Relaxed surfaces of Se3Zn4Br2 (I-4m2)

Miller indices refer to the conventional cell with roughly a = 4.0 Å, c = 28.0 Å. A slab's termination, or an adsorbate's site, needn't be the most stable one. Unless it was free, the lattice is the bulk crystal's, which may come from another functional.

A (001) slab (2 Br, 3 Se and 4 Zn atoms), relaxed in r2SCAN+rVV10:
9
Lattice="3.9541 0 0 0 3.9541 0 0 0 25.3169" pbc="T T F"
Br 0 0 6.96
Zn 0 1.977 8.399
Se 1.977 1.977 9.81
Zn 1.977 0 11.234
Se 0 0 12.658
Zn 0 1.977 14.083
Se 1.977 1.977 15.507
Zn 1.977 0 16.918
Br 0 0 18.357

A (001) slab (4 Br, 6 Se and 8 Zn atoms), relaxed in r2SCAN+rVV10 with the first 10 atoms held:
18
Lattice="3.9541 0 0 0 3.9541 0 0 0 39.4016" pbc="T T F"
Se 0 0 12.658
Zn 0 1.977 14.083
Se 1.977 1.977 15.505
Zn 1.977 0 16.914
Br 0 0 18.347
Br 1.977 1.977 21.055
Zn 1.977 0 22.488
Se 0 0 23.896
Zn 0 1.977 25.319
Se 1.977 1.977 26.743
Br 0 0 6.96
Zn 0 1.977 8.399
Se 1.977 1.977 9.81
Zn 1.977 0 11.234
Zn 1.977 0 28.168
Se 0 0 29.592
Zn 0 1.977 31.003
Br 1.977 1.977 32.442
